Relaxed point defects in ZrAs2O5 (C2/c)

Each is one defect in a periodic cell, named by the atoms that it adds and removes. Nearby atoms may have rearranged, and its site needn't be the most stable one. Unless it was free, the lattice is the bulk crystal's, which may come from another functional.

Ge in place of one As atom (As15GeO40Zr8, charge -1), loosely relaxed in r2SCAN:
64
Lattice="-6.7846 -5.4866 5.2045 6.7846 -5.4866 -5.2045 2.6487 0 10.5047" pbc="T T T"
O 4.638 -6.191 -3.372
O 6.191 -4.811 -1.748
O 3.326 -7.828 -1.259
Zr 4.741 -6.424 -1.269
O 2.091 -2.328 -1.335
O 3.263 -4.805 -0.77
Ge 0.789 -7.005 0.537
O 0.764 -0.718 0.792
O 4.836 -6.174 0.859
Zr -0.639 -9.998 1.32
O 0.786 -8.719 1.308
O 4.8 -3.159 1.309
Zr 3.346 -4.582 1.355
O 1.927 -3.165 1.384
O -0.713 -6.333 1.498
O 1.952 -6.093 1.866
As 1.857 -1.522 2.015
As -2.214 -7.004 2.051
As 5.913 -7.021 2.085
As -0.566 -3.965 3.208
O 3.487 -4.779 3.497
O 3.437 -7.814 3.855
Zr 1.985 -6.419 3.885
O -0.606 -2.33 3.905
O 2.001 -10.123 4.028
O 0.562 -7.82 4.037
O -2.049 -4.635 3.976
O 6.067 -4.625 3.961
O 0.525 -4.81 4.422
As -3.584 -3.963 4.63
As 0.476 -9.451 4.691
As 4.568 -3.955 4.703
As -1.904 -7.031 5.818
As 2.132 -1.517 5.83
As 6.213 -7 5.903
O 2.117 -6.145 6.046
O -3.421 -6.344 6.499
Zr 0.642 -4.569 6.538
O 2.06 -3.16 6.47
O 3.27 -8.64 6.596
O 4.703 -6.337 6.627
O -0.798 -3.168 6.624
O 0.637 -0.859 6.58
O -0.831 -6.162 7.041
As 3.169 -7.007 7.284
As -3.318 -3.971 8.43
As 0.79 -9.443 8.465
As 4.919 -3.933 8.453
O 0.749 -4.812 8.665
O 3.335 -4.61 8.933
O 0.698 -7.806 9.122
O -2.168 -7.802 9.24
Zr -0.731 -6.414 9.173
O 1.883 -2.339 9.224
Zr 3.314 -0.933 9.186
O -2.194 -4.794 9.635
O 1.875 -10.287 9.679
As 1.902 -4.003 9.836
O -0.634 -6.142 11.261
O -0.642 -3.172 11.723
O 0.545 -8.638 11.849
Zr -2.088 -4.552 11.764
O -3.557 -6.176 12.261
O -1.992 -4.81 13.882

Ge in place of one As atom (As15GeO40Zr8, charge +1), loosely relaxed in r2SCAN:
64
Lattice="-6.7846 -5.4866 5.2045 6.7846 -5.4866 -5.2045 2.6487 0 10.5047" pbc="T T T"
O 6.222 -4.772 -1.905
O 2.1 -2.41 -1.493
Zr 4.735 -6.447 -1.351
O 3.324 -7.834 -1.325
O 3.306 -4.799 -0.807
O 0.717 -0.715 0.738
O 4.815 -6.152 0.775
Zr -0.802 -10.09 1.129
O 0.767 -8.796 1.089
Zr 3.345 -4.547 1.299
O 1.917 -3.159 1.348
O 4.774 -3.156 1.323
O -0.788 -6.339 1.505
Ge 0.664 -7.256 1.871
As 6.012 -6.869 1.936
As 1.858 -1.492 1.943
O 2.009 -6.126 2.018
As -2.381 -7.018 2.077
As -0.48 -4.009 3.245
O 3.595 -4.753 3.494
O 0.714 -7.686 3.666
O -0.595 -2.329 3.812
O 2.007 -10.098 3.925
O 3.523 -7.865 3.894
O -1.981 -4.642 4.016
Zr 2.392 -6.27 4.189
O 6.142 -4.569 4.24
As 0.486 -9.408 4.491
O 0.647 -4.815 4.493
As -3.553 -3.965 4.602
As 4.614 -3.841 4.774
As 6.187 -7.019 5.707
As 2.205 -1.545 5.725
As -1.874 -7.029 5.81
O 4.524 -6.38 6.071
O 0.623 -0.81 6.135
O 2.005 -6.222 6.238
O -3.453 -6.35 6.308
O 2.02 -3.116 6.515
Zr 0.58 -4.495 6.597
O 3.169 -8.644 6.747
O -0.828 -3.079 6.654
O 7.152 -6.127 7.034
O -0.901 -6.097 7.073
As 3.289 -6.981 7.313
As 0.729 -9.469 8.408
As -3.224 -4.003 8.397
As 4.77 -4.095 8.5
O 0.766 -4.797 8.699
O 0.783 -7.809 8.998
Zr 3.35 -0.986 9.119
O -2.083 -7.772 9.191
Zr -0.643 -6.399 9.157
O 1.928 -2.373 9.245
O 3.34 -4.707 9.394
O 1.896 -10.311 9.544
O -2.194 -4.827 9.639
As 1.822 -3.978 9.976
O -0.65 -6.147 11.288
O -0.768 -3.105 11.68
Zr -2.148 -4.537 11.768
O 0.505 -8.622 11.854
O -3.615 -6.139 12.227
O -1.916 -4.872 13.847

Ge in place of one As atom (As39GeO100Zr20, atomic moments summing to 0.7 μB), relaxed in r2SCAN:
160
Lattice="12.1635 -5.4866 0.0717 6.7032 5.4866 10.5286 -9.5147 -5.4866 10.433" pbc="T T T"
O 0.769 -0.701 0.799
Zr 11.48 -4.553 1.343
O 4.808 -3.15 1.284
O 3.361 -0.851 1.332
O 10.011 -6.173 1.863
As 1.851 -1.523 2.035
As 7.574 -3.967 3.256
O 11.593 -4.804 3.471
O -0.611 -2.324 3.88
O 7.496 -2.33 3.921
O 2.015 0.854 3.929
Zr 10.12 -6.416 3.98
O 6.068 -4.636 3.967
O 4.632 -2.329 4.016
Zr 6.064 -0.936 3.969
O 8.654 -4.807 4.484
O 4.596 0.671 4.469
As 4.564 -3.964 4.682
As 12.669 -3.944 4.685
As 6.199 -7.013 5.882
As 2.149 -1.525 5.854
As 10.254 -1.528 5.898
O 2.113 -6.164 6.082
O 10.219 -6.162 6.103
O 6.162 -0.684 6.089
O 2.076 -3.16 6.525
O 6.129 2.323 6.534
O 6.128 -8.646 6.552
O 4.699 -6.341 6.605
Zr 0.64 -4.551 6.571
Zr 8.747 -4.558 6.607
O -0.79 -3.155 6.612
O 10.177 -3.163 6.565
O 8.745 -0.861 6.604
O 0.642 -0.849 6.557
Zr 4.698 0.929 6.587
O 3.262 2.319 6.631
O 7.308 -3.168 6.655
O -0.832 -6.161 7.052
O 7.281 -6.171 7.106
O 3.228 -0.683 7.081
O 11.333 -0.682 7.124
As 3.19 -7.009 7.308
As -0.87 -1.513 7.264
As 7.238 -1.53 7.317
As 15.35 -1.529 7.361
As -3.28 -3.967 8.435
As 4.809 -3.993 8.528
As 12.949 -3.974 8.535
As 8.896 1.509 8.509
O 0.756 -4.831 8.685
O 8.855 -4.821 8.724
O 4.801 0.662 8.705
O 12.896 0.671 8.746
O 0.696 -7.831 9.113
O -4.793 -4.623 9.139
O -3.356 -2.332 9.102
Zr -0.734 -6.435 9.168
Zr 7.378 -6.428 9.227
O 11.441 -4.64 9.244
O 1.913 -2.353 9.25
O 4.763 -2.345 9.157
O 12.872 -2.336 9.198
Zr 3.332 -0.949 9.2
Zr 11.437 -0.944 9.244
O 7.386 0.843 9.215
O 8.817 3.148 9.165
O 5.918 -7.803 9.303
O 3.345 -4.674 9.348
O 10.004 -2.337 9.291
O 5.947 3.143 9.256
O -2.199 -4.811 9.66
O 5.941 -4.796 9.72
O 1.863 0.665 9.692
O 9.973 0.671 9.743
As -6.301 -3.97 9.872
As 1.794 -3.975 9.943
As 5.88 1.512 9.929
As 9.931 -3.975 9.953
As 13.976 1.513 9.973
As -4.643 -6.999 11.055
As -0.575 -1.522 11.081
As 7.544 -1.503 11.133
Ge 3.463 -6.992 11.205
As 15.636 -1.527 11.167
O -0.66 -6.176 11.285
O 7.505 -6.145 11.34
O 3.443 -0.674 11.314
O 11.544 -0.68 11.363
O 3.45 -8.723 11.643
O -0.66 -3.16 11.742
O 0.539 -8.638 11.843
O 1.917 -6.297 11.818
Zr -2.101 -4.546 11.78
Zr 6.045 -4.528 11.844
O -3.525 -3.146 11.832
O 7.485 -3.137 11.8
O -2.077 -0.847 11.793
O 6.034 -0.839 11.842
Zr 1.97 0.932 11.812
O 3.401 2.324 11.763
O 12.7 -3.161 11.928
O 4.608 -3.141 11.893
O 14.13 -0.855 11.88
Zr 10.083 0.939 11.861
O 8.644 2.325 11.903
O -3.569 -6.154 12.286
O 4.615 -6.123 12.33
O 0.506 -0.682 12.311
O 8.618 -0.665 12.367
As 0.433 -7.003 12.51
As -3.589 -1.509 12.498
As 4.525 -1.505 12.55
As 12.624 -1.523 12.59
As -5.984 -3.964 13.668
As 2.115 -3.967 13.715
As 6.171 1.525 13.75
As 10.229 -3.958 13.774
O -1.983 -4.811 13.9
O 2.074 0.678 13.932
O 6.144 -4.793 13.97
O 10.186 0.683 13.984
O 3.248 -7.805 14.421
O 6.105 -7.816 14.412
Zr 4.688 -6.408 14.446
O 0.608 -4.639 14.424
O 2.04 -2.331 14.385
O 10.153 -2.322 14.442
Zr 0.608 -0.938 14.43
O 8.723 -4.626 14.486
O -0.827 -2.331 14.472
O 7.287 -2.318 14.53
Zr 8.721 -0.927 14.484
O 4.661 0.858 14.457
O 3.227 3.164 14.489
O 3.195 -4.814 14.942
O -0.856 0.681 14.927
O 7.251 0.683 14.981
As -0.902 -3.971 15.13
As 7.219 -3.954 15.199
As 3.151 1.53 15.159
As -3.314 -1.528 16.3
As 4.794 -1.522 16.353
O 4.753 -6.175 16.565
O 0.703 -0.678 16.55
O 4.721 -3.161 17.015
O 7.342 -6.346 17.083
Zr 3.285 -4.554 17.06
O 1.856 -3.159 17.11
O 3.288 -0.853 17.063
Zr -0.763 0.932 17.05
O 9.963 -3.158 17.174
O -2.233 -0.682 17.525
As 1.782 -1.522 17.777
As 7.469 -3.982 18.974
O -0.674 0.673 19.165
Zr -2.137 -0.948 19.644
O 5.962 -4.644 19.69
O 4.532 -2.337 19.741
O 8.541 -4.841 20.195
